Relaxed surfaces of FePO4 (P21/c)

Miller indices refer to the conventional cell with roughly a = 5.5 Å, b = 7.5 Å, c = 9.3 Å, beta = 120.3°. A slab's termination, or an adsorbate's site, needn't be the most stable one. Unless it was free, the lattice is the bulk crystal's, which may come from another functional.

A (001) slab (16 Fe, 64 O and 16 P atoms), relaxed in r2SCAN+U:
96
Lattice="7.4763 0 0 0 11.0917 0 0 0 29.2236" pbc="T T F"
O 4.579 0.254 7.418
O 7.23 2.494 7.436
O 4.579 5.8 7.417
O 7.23 8.04 7.436
O 4.212 3.354 7.489
O 4.212 8.9 7.489
Fe 5.355 1.917 7.643
Fe 5.355 7.463 7.642
P 4.07 4.65 8.315
P 4.07 10.196 8.315
O 2.595 4.839 8.64
O 2.595 10.384 8.64
P 7.464 2.446 8.962
P 7.464 7.992 8.962
O 1.129 1.547 9.392
O 6.061 1.942 9.434
O 1.129 7.093 9.392
O 6.06 7.488 9.434
O 0.167 3.844 9.628
O 4.905 4.583 9.591
O 0.166 9.39 9.628
O 4.905 10.129 9.591
Fe 1.412 5.322 10.049
Fe 1.412 10.868 10.049
Fe 5.995 4.079 11.054
Fe 5.995 9.625 11.054
O 7.216 0.068 11.416
O 7.216 5.614 11.416
O 2.622 5.244 11.462
O 2.621 10.79 11.462
O 6.556 2.493 11.927
O 6.555 8.039 11.927
O 4.73 4.36 12.437
O 4.73 9.906 12.437
P 7.198 1.237 12.479
P 7.198 6.783 12.479
O 1.177 1.526 12.797
P 3.346 4.896 12.755
O 1.177 7.073 12.797
P 3.346 10.442 12.755
O 2.546 3.894 13.577
O 2.547 9.44 13.577
O 3.557 0.629 13.653
O 6.441 0.732 13.695
O 3.557 6.175 13.653
O 6.442 6.277 13.695
Fe 2.322 2.124 14.18
Fe 2.322 7.669 14.18
Fe 5.154 0.728 15.044
Fe 5.154 6.273 15.044
O 1.034 2.12 15.528
O 1.035 7.665 15.528
O 3.919 2.222 15.571
O 4.93 4.503 15.646
O 3.919 7.768 15.571
O 4.929 10.049 15.647
O 6.299 1.324 16.427
O 6.299 6.87 16.426
P 4.13 3.501 16.469
P 4.13 9.046 16.469
P 0.278 1.614 16.745
P 0.278 7.159 16.745
O 2.746 4.037 16.787
O 2.746 9.582 16.787
O 0.921 0.358 17.297
O 0.921 5.904 17.297
O 0.261 2.783 17.808
O 4.855 3.153 17.761
O 0.261 8.329 17.807
O 4.855 8.699 17.761
Fe 1.481 4.318 18.17
Fe 1.481 9.864 18.17
Fe 6.064 3.075 19.175
Fe 6.065 8.621 19.175
O 2.571 3.813 19.633
O 7.31 4.553 19.596
O 2.571 9.359 19.633
O 7.31 10.098 19.595
O 1.416 0.909 19.79
O 6.347 1.303 19.832
O 1.416 6.455 19.79
O 6.347 6.85 19.832
P 0.012 0.405 20.262
P 0.012 5.951 20.262
O 4.881 3.558 20.583
O 4.882 9.105 20.583
P 3.406 3.746 20.908
P 3.406 9.292 20.908
Fe 2.121 0.934 21.581
Fe 2.121 6.48 21.581
O 3.265 5.043 21.734
O 3.264 10.589 21.735
O 0.246 0.357 21.787
O 2.897 2.597 21.806
O 0.246 5.903 21.787
O 2.898 8.143 21.806

A (11-1) slab (24 Fe, 96 O and 24 P atoms), relaxed in r2SCAN+U:
144
Lattice="11.9126 0 0 -1.7988 12.5937 0 0 0 26.7329" pbc="T T F"
O 10.29 4.686 7.578
O 3.434 10.984 7.578
O 7.909 3.653 7.677
O 1.054 9.95 7.677
O 4.258 4.146 7.96
O 1.684 4.325 7.955
O 9.315 10.444 7.96
O 6.741 10.622 7.955
O 7.519 0.7 8.218
Fe 0.059 5.205 8.181
O 6.708 6.016 8.228
O 0.663 6.997 8.218
Fe 5.116 11.502 8.182
O -0.148 12.314 8.228
P 9.239 3.852 8.382
P 2.383 10.149 8.382
Fe 6.146 4.103 8.519
Fe -0.71 10.401 8.519
O 9.942 2.517 8.667
O 3.086 8.814 8.667
P 3.001 4.361 8.802
P 8.058 10.658 8.803
O 6.099 2.38 9.502
O 3.025 5.71 9.526
O -0.757 8.677 9.502
O 8.082 12.007 9.527
P 6.979 1.169 9.591
P 0.123 7.466 9.591
P 1.314 0.076 9.674
O 8.981 4.571 9.719
P 6.371 6.373 9.673
O 2.125 10.869 9.719
O 0.266 1.182 9.764
O 2.851 3.242 9.828
O 5.323 7.478 9.763
O 7.907 9.538 9.828
Fe 10.286 1.183 9.919
Fe 3.431 7.48 9.919
O -0.719 6.178 9.987
O 4.339 12.475 9.988
O 5.924 5.021 10.263
O -0.931 11.318 10.263
O 2.557 0.602 10.492
O 7.613 6.898 10.492
O 8.159 1.342 10.587
O 1.303 7.639 10.586
Fe 9.367 6.029 10.835
Fe 2.512 12.326 10.835
Fe 2.602 2.473 11.488
Fe 7.659 8.769 11.487
O 4.343 1.551 11.895
O 10.373 1.557 11.862
O 9.399 7.847 11.894
O 3.517 7.854 11.862
O 0.858 2.271 12.196
O 5.915 8.567 12.196
O 9.532 4.999 12.387
O 2.677 11.296 12.387
Fe 8.417 1.34 12.594
O 2.945 3.98 12.621
Fe 1.561 7.637 12.593
O 8.001 10.277 12.62
O 6.55 0.968 12.843
O -0.306 7.265 12.843
P 11.606 1.553 12.856
P 4.751 7.85 12.856
O 0.048 0.101 13.146
P 5.294 1.777 13.124
O 5.105 6.398 13.146
P 10.351 8.074 13.124
O 5.606 3.254 13.268
O -1.25 9.551 13.267
O 8.47 2.993 13.466
O 1.614 9.29 13.465
P 8.782 4.47 13.609
O 2.116 6.146 13.586
P 1.927 10.767 13.609
O 7.173 12.442 13.586
P 2.47 4.694 13.877
O 7.526 5.279 13.89
P 7.527 10.991 13.877
O 0.671 11.576 13.89
O 11.132 2.267 14.113
Fe 5.659 4.907 14.14
O 4.276 8.563 14.112
Fe -1.196 11.204 14.139
O 4.544 1.247 14.345
O 9.601 7.544 14.346
O 1.306 3.977 14.537
O 6.363 10.273 14.536
O 9.734 4.696 14.838
O 2.878 10.993 14.838
O 3.703 4.69 14.871
O 8.76 10.987 14.87
Fe -0.438 3.774 15.245
Fe 4.618 10.071 15.245
Fe 4.709 0.218 15.898
Fe 9.766 6.515 15.898
O 5.918 4.905 16.146
O -0.938 11.201 16.146
O -0.393 5.646 16.241
O 4.664 11.942 16.24
O 8.152 1.226 16.47
O 1.296 7.523 16.47
O 2.882 0.068 16.745
O 7.939 6.365 16.746
Fe 3.79 5.064 16.814
Fe 8.847 11.361 16.814
O 11.226 3.005 16.905
O 4.37 9.302 16.905
O 5.095 1.675 17.014
O 1.897 5.065 16.97
O 10.152 7.973 17.014
O 6.955 11.362 16.969
P 7.098 5.078 17.142
P 0.849 6.171 17.06
P 0.242 11.374 17.142
P 5.906 12.467 17.059
O 11.051 0.537 17.206
O 7.977 3.867 17.231
O 4.195 6.833 17.207
O 1.122 10.164 17.231
P 11.075 1.886 17.93
P 4.22 8.183 17.931
O 4.134 3.729 18.066
O 9.191 10.027 18.066
Fe 7.93 2.143 18.213
Fe 1.075 8.44 18.214
P 4.837 2.394 18.351
P 9.894 8.692 18.351
O 7.368 0.23 18.505
O 6.558 5.547 18.515
O 0.513 6.528 18.505
O -0.298 11.844 18.514
Fe 2.104 1.042 18.551
Fe 7.161 7.339 18.552
O 0.479 1.922 18.777
O 9.818 2.1 18.773
O 5.537 8.219 18.777
O 2.963 8.397 18.773
O 6.167 2.594 19.056
O -0.689 8.891 19.056
O 3.786 1.56 19.154
O 8.843 7.857 19.154

A (010) slab (16 Fe, 64 O and 16 P atoms), relaxed in r2SCAN+U:
96
Lattice="9.2744 0 0 3.7162 9.5985 0 0 0 31.2611" pbc="T T F"
O 6.359 1.141 7.033
O 3.576 5.936 7.032
P 6.743 0.889 8.416
P 3.96 5.686 8.415
O 8.059 0.08 8.634
O 5.276 4.877 8.633
O 5.618 0.054 9.183
O 2.835 4.851 9.183
O 6.932 2.161 9.315
O 4.149 6.958 9.313
Fe 6.248 3.803 9.742
Fe 3.47 8.601 9.742
Fe 1.976 4.137 10.567
Fe 8.475 8.938 10.566
O 1.891 2.273 10.714
O 7.697 4.669 10.656
O 8.388 7.074 10.713
O 4.92 9.466 10.657
O 4.892 3.34 11.053
O 11.388 8.14 11.053
P 1.958 0.925 11.435
P 8.453 5.726 11.434
O 3.467 0.464 11.558
O 9.96 5.263 11.559
O 3.07 4.636 12.175
O 9.567 9.436 12.175
P 4.437 3.869 12.397
P 10.933 8.669 12.398
O 1.487 1.08 12.879
O 7.981 5.881 12.878
O 8.218 0.043 12.975
O 5.438 4.841 12.974
Fe 4.656 0.91 13.371
O 4.128 2.718 13.352
Fe 11.151 5.709 13.371
O 10.625 7.518 13.352
Fe 9.41 0.812 14.18
Fe 6.63 5.61 14.18
O 8.954 2.6 14.494
O 6.174 7.398 14.495
O 3.565 0.027 14.565
O 6.139 1.205 14.557
O 10.059 4.828 14.566
O 3.359 6.004 14.557
P 9.126 3.879 15.301
P 6.348 8.678 15.301
O 7.715 4.554 15.432
O 4.937 9.354 15.433
O 8.055 0.245 15.829
O 5.275 5.044 15.829
P 6.643 0.92 15.96
P 3.864 5.72 15.96
O 9.631 3.595 16.704
O 2.931 4.772 16.696
O 6.853 8.394 16.704
O 9.427 9.57 16.695
O 6.816 2.2 16.767
O 4.038 7 16.766
Fe 6.36 3.987 17.081
Fe 3.582 8.787 17.081
O 2.367 2.081 17.909
Fe 1.839 3.89 17.89
O 8.861 6.88 17.909
Fe 8.335 8.689 17.89
O 7.552 4.757 18.286
O 4.774 9.557 18.287
O 5.008 3.719 18.382
O 11.505 8.517 18.383
P 2.059 0.93 18.864
P 8.553 5.729 18.864
O 3.425 0.163 19.086
O 9.919 4.962 19.086
O 3.029 4.336 19.703
O 9.526 9.135 19.702
P 4.537 3.874 19.827
P 11.033 8.672 19.827
O 1.604 1.459 20.208
O 8.098 6.257 20.208
O 4.604 2.526 20.547
O 11.098 7.323 20.548
O 8.072 0.131 20.605
O 5.292 4.932 20.604
Fe 4.519 0.662 20.695
Fe 11.011 5.46 20.695
Fe 9.522 0.997 21.519
Fe 6.742 5.796 21.519
O 8.838 2.638 21.947
O 6.062 7.44 21.948
O 10.152 4.745 22.078
O 7.376 9.547 22.078
O 7.711 4.72 22.628
O 4.935 9.521 22.628
P 9.027 3.91 22.845
P 6.251 8.712 22.846
O 9.411 3.659 24.228
O 6.636 8.461 24.229

A (012) slab (24 Fe, 96 O and 24 P atoms), relaxed in r2SCAN+U with the first 72 atoms held:
144
Lattice="11.0917 0 0 4.6476 16.9704 0 0 0 26.448" pbc="T T F"
Fe 3.893 9.018 10.793
Fe 9.439 9.018 10.793
O 6.184 6.029 11.036
O 11.73 6.029 11.036
O 4.006 4.27 11.08
O 9.552 4.27 11.08
O 5.66 8.487 11.129
O 11.206 8.487 11.129
Fe 1.569 1.298 11.204
Fe 7.115 1.298 11.204
P 6.679 7.402 11.458
P 12.225 7.402 11.458
P 5.311 15.151 11.454
P 10.857 15.151 11.454
Fe 5.773 4.285 11.708
Fe 11.319 4.285 11.708
O 3.336 1.313 11.832
O 8.882 1.313 11.832
O 6.33 14.067 11.784
O 11.876 14.067 11.784
O 5.806 16.524 11.877
O 11.352 16.524 11.877
Fe 8.097 13.535 12.119
Fe 13.643 13.535 12.119
O 5.644 2.18 12.194
O 11.19 2.18 12.194
O 9.568 14.848 12.306
O 15.114 14.848 12.306
O 3.482 9.422 12.619
O 9.028 9.422 12.619
O 8.176 11.775 12.734
O 13.722 11.775 12.734
P 4.355 1.638 12.918
P 9.901 1.638 12.918
O 7.036 7.426 12.933
O 12.582 7.426 12.933
O 5.852 4.745 13.515
O 11.398 4.745 13.515
P 2.988 10.533 13.53
P 8.533 10.533 13.53
O 4.712 0.396 13.714
O 10.258 0.396 13.714
O 3.86 2.749 13.829
O 9.406 2.749 13.829
O 7.967 14.293 14.142
O 13.513 14.293 14.142
O 7.245 9.99 14.254
O 12.79 9.99 14.254
Fe 9.439 15.606 14.329
Fe 14.985 15.606 14.329
O 4.006 10.858 14.616
O 9.552 10.858 14.616
O 6.184 12.617 14.571
O 11.73 12.617 14.571
Fe 7.115 7.886 14.74
Fe 12.661 7.886 14.74
O 5.66 15.074 14.664
O 11.206 15.074 14.664
P 6.21 4.768 14.99
P 11.755 4.768 14.99
P 6.679 13.99 14.994
P 12.225 13.99 14.994
Fe 5.773 10.872 15.244
Fe 11.319 10.872 15.244
O 1.682 3.684 15.319
O 7.228 3.684 15.319
O 6.704 6.141 15.413
O 12.25 6.141 15.413
O 3.336 7.9 15.368
O 8.882 7.9 15.368
Fe 3.449 3.152 15.655
Fe 8.995 3.152 15.655
O 2.254 0.644 7.067
O 7.8 0.644 7.066
O 6.11 15.349 7.727
O 11.655 15.349 7.727
O 5.401 0.348 8.028
O 10.948 0.347 8.029
P 5.961 16.848 8.034
P 11.506 16.849 8.033
Fe 3.656 1.093 8.312
Fe 9.202 1.092 8.311
O 4.292 12.588 8.343
O 9.838 12.589 8.343
Fe 5.774 13.712 8.712
Fe 11.32 13.713 8.713
O 7.302 12.499 8.766
O 12.848 12.5 8.768
O 2.678 4.928 8.976
O 8.224 4.927 8.975
O 3.719 2.632 9.24
O 9.264 2.631 9.24
P 8.713 12.123 9.324
P 14.259 12.123 9.325
O 2.02 0.323 9.397
O 7.564 0.324 9.396
O 3.358 10.638 9.69
O 8.904 10.639 9.69
P 3.037 3.89 9.938
P 8.583 3.89 9.938
O 5.016 15.01 9.966
O 10.562 15.01 9.966
O 8.917 13.011 10.55
O 14.464 13.009 10.551
O 1.73 3.254 10.668
O 7.276 3.255 10.668
O 2.443 7.799 10.679
O 7.989 7.799 10.679
O 4.899 4.371 15.769
O 10.445 4.371 15.769
O 5.613 8.916 15.78
O 11.158 8.916 15.78
O 8.617 16.131 15.897
O 14.165 16.13 15.898
P 4.306 8.281 16.51
P 9.851 8.281 16.51
O 6.974 14.131 16.482
O 12.52 14.131 16.482
O 3.984 1.532 16.758
O 9.53 1.532 16.758
P 4.175 0.048 17.123
P 9.721 0.048 17.124
O 5.323 11.848 17.051
O 10.87 11.847 17.052
O 3.623 9.539 17.208
O 9.17 9.539 17.208
O 4.665 7.243 17.472
O 10.21 7.243 17.473
Fe 6.216 15.428 17.736
Fe 11.762 15.428 17.735
O 4.688 16.642 17.682
O 10.233 16.641 17.68
Fe 3.687 11.078 18.136
Fe 9.232 11.079 18.137
O 7.698 16.552 18.105
O 13.244 16.552 18.105
O 7.486 11.823 18.419
O 13.033 11.822 18.42
P 6.029 12.293 18.414
P 11.575 12.292 18.415
O 5.88 13.792 18.721
O 11.427 13.792 18.721
O 5.088 11.526 19.381
O 10.634 11.526 19.382
